Relaxed point defects in Ti3Si2AlRu6 (Immm)

Each is one defect in a periodic cell, named by the atoms that it adds and removes. Nearby atoms may have rearranged, and its site needn't be the most stable one. Unless it was free, the lattice is the bulk crystal's, which may come from another functional.

One Ti vacancy (Al5Ru30Si10Ti14), relaxed in r2SCAN:
59
Lattice="6.3943 6.3559 2.9795 12.7887 0 5.9589 8.5258 0 -5.9589" pbc="T T T"
Ru 6.382 0.004 -4.421
Ru 10.663 0 -4.415
Al 8.526 0.007 -2.979
Al 12.789 0.004 -2.981
Si 14.919 2.125 -2.962
Si 10.655 2.18 -2.986
Ti 12.776 4.218 -2.977
Ru 6.388 0 -1.544
Ru 10.669 0.004 -1.537
Ru 12.792 2.111 -1.506
Ru 17.056 2.118 -1.5
Ru 8.531 2.193 -1.549
Ru 10.631 4.222 -1.471
Ru 14.916 4.229 -1.467
Ti 4.263 0.003 0
Ti 8.533 0.036 -0.045
Ti 21.307 0.036 0.045
Ti 10.67 2.13 -0.014
Ti 14.92 2.117 0
Ti 19.17 2.13 0.014
Ti 6.402 2.156 -0.009
Si 8.521 4.197 -0.012
Si 12.765 4.2 -0.024
Si 17.076 4.2 0.024
Si 21.319 4.197 0.012
Ru 21.319 6.321 1.421
Ru 6.401 0.005 1.518
Ru 10.661 0.01 1.525
Ru 4.273 2.122 1.506
Ru 8.527 2.136 1.507
Ru 12.784 2.118 1.5
Ru 17.048 2.111 1.506
Ru 21.309 2.193 1.549
Ru 6.394 4.239 1.485
Ru 10.651 4.231 1.476
Ru 14.925 4.229 1.467
Ru 19.209 4.222 1.471
Ru 23.425 4.227 1.471
Al 17.051 0.004 2.981
Si 10.657 2.143 2.979
Si 14.921 2.125 2.962
Si 19.185 2.18 2.986
Ti 8.515 4.216 2.983
Ti 12.799 4.216 2.976
Ti 17.064 4.218 2.977
Ti 19.249 6.292 2.982
Ti 23.38 6.292 2.977
Ru 10.653 0.01 4.434
Ru 14.914 0.005 4.441
Ru 12.787 2.136 4.452
Ru 17.041 2.122 4.453
Ru 10.664 4.231 4.483
Ru 14.921 4.239 4.474
Ru 19.204 4.227 4.488
Ru 21.31 6.321 4.538
Al 14.934 6.354 5.947
Ti 14.913 2.156 5.968
Si 17.052 4.211 5.959
Al 19.169 6.354 5.971
